Relaxed structures: CsRb2TaPo4

In CsRb2TaPo4, every Po atom was replaced by Se or Te. Each began in the structure of CsRb2TaPo4, and the atoms and the lattice relaxed within its symmetry.

CsRb2TaPo4 (I-42m), relaxed in r2SCAN (our DFT code):
{"group": "I-42m", "cell": {"a": 9.025, "c": 9.413}, "sites": [["Cs", "2b", 0, 0, 0.5], ["Po", "8i", 0.1735, 0.1735, 0.8335], ["Rb", "4c", 0, 0.5, 0], ["Ta", "2a", 0, 0, 0]]}

CsRb2TaPo4 (I-42m), relaxed in PBEsol (our DFT code):
{"group": "I-42m", "cell": {"a": 8.849, "c": 9.221}, "sites": [["Cs", "2b", 0, 0, 0.5], ["Po", "8i", 0.1759, 0.1759, 0.8298], ["Rb", "4c", 0, 0.5, 0], ["Ta", "2a", 0, 0, 0]]}

CsRb2TaPo4 (I-42m), relaxed in r2SCAN+D3(BJ) (our DFT code):
{"group": "I-42m", "cell": {"a": 8.902, "c": 9.29}, "sites": [["Cs", "2b", 0, 0, 0.5], ["Po", "8i", 0.1757, 0.1757, 0.8311], ["Rb", "4c", 0, 0.5, 0], ["Ta", "2a", 0, 0, 0]]}

CsRb2TaPo4 (I-42m), relaxed in optB88-vdW (CP2K):
{"group": "I-42m", "cell": {"a": 8.929, "c": 9.334}, "sites": [["Cs", "2b", 0, 0, 0.5], ["Po", "8i", 0.177, 0.177, 0.8305], ["Rb", "4c", 0, 0.5, 0], ["Ta", "2a", 0, 0, 0]]}

CsRb2TaSe4 (I-42m), relaxed in PBEsol (our DFT code):
{"group": "I-42m", "cell": {"a": 8.242, "c": 8.583}, "sites": [["Cs", "2b", 0, 0, 0.5], ["Rb", "4c", 0, 0.5, 0], ["Se", "8i", 0.1685, 0.1685, 0.8386], ["Ta", "2a", 0, 0, 0]]}

CsRb2TaSe4 (I-42m), relaxed in optB88-vdW (CP2K):
{"group": "I-42m", "cell": {"a": 8.291, "c": 8.67}, "sites": [["Cs", "2b", 0, 0, 0.5], ["Rb", "4c", 0, 0.5, 0], ["Se", "8i", 0.1696, 0.1696, 0.8389], ["Ta", "2a", 0, 0, 0]]}

CsRb2TaTe4 (I-42m), relaxed in PBEsol (our DFT code):
{"group": "I-42m", "cell": {"a": 8.706, "c": 9.07}, "sites": [["Cs", "2b", 0, 0, 0.5], ["Rb", "4c", 0, 0.5, 0], ["Ta", "2a", 0, 0, 0], ["Te", "8i", 0.1732, 0.1732, 0.8331]]}

CsRb2TaTe4 (I-42m), relaxed in r2SCAN+D3(BJ) (our DFT code):
{"group": "I-42m", "cell": {"a": 8.752, "c": 9.133}, "sites": [["Cs", "2b", 0, 0, 0.5], ["Rb", "4c", 0, 0.5, 0], ["Ta", "2a", 0, 0, 0], ["Te", "8i", 0.1731, 0.1731, 0.8342]]}

CsRb2TaTe4 (I-42m), relaxed in optB88-vdW (CP2K):
{"group": "I-42m", "cell": {"a": 8.774, "c": 9.173}, "sites": [["Cs", "2b", 0, 0, 0.5], ["Rb", "4c", 0, 0.5, 0], ["Ta", "2a", 0, 0, 0], ["Te", "8i", 0.1745, 0.1745, 0.8334]]}

CsRb2TaSe4 (I-42m), held on the lattice of CsRb2TaPo4, relaxed in r2SCAN (our DFT code):
{"group": "I-42m", "cell": {"a": 9.025, "c": 9.415}, "sites": [["Cs", "2b", 0, 0, 0.5], ["Rb", "4c", 0, 0.5, 0], ["Se", "8i", 0.1555, 0.1555, 0.8527], ["Ta", "2a", 0, 0, 0]]}

CsRb2TaSe4 (I-42m), held on the lattice of CsRb2TaPo4, relaxed in PBEsol (our DFT code):
{"group": "I-42m", "cell": {"a": 8.849, "c": 9.221}, "sites": [["Cs", "2b", 0, 0, 0.5], ["Rb", "4c", 0, 0.5, 0], ["Se", "8i", 0.1579, 0.1579, 0.8496], ["Ta", "2a", 0, 0, 0]]}

CsRb2TaSe4 (I-42m), held on the lattice of CsRb2TaPo4, relaxed in optB88-vdW (CP2K):
{"group": "I-42m", "cell": {"a": 8.93, "c": 9.336}, "sites": [["Cs", "2b", 0, 0, 0.5], ["Rb", "4c", 0, 0.5, 0], ["Se", "8i", 0.1587, 0.1587, 0.8505], ["Ta", "2a", 0, 0, 0]]}
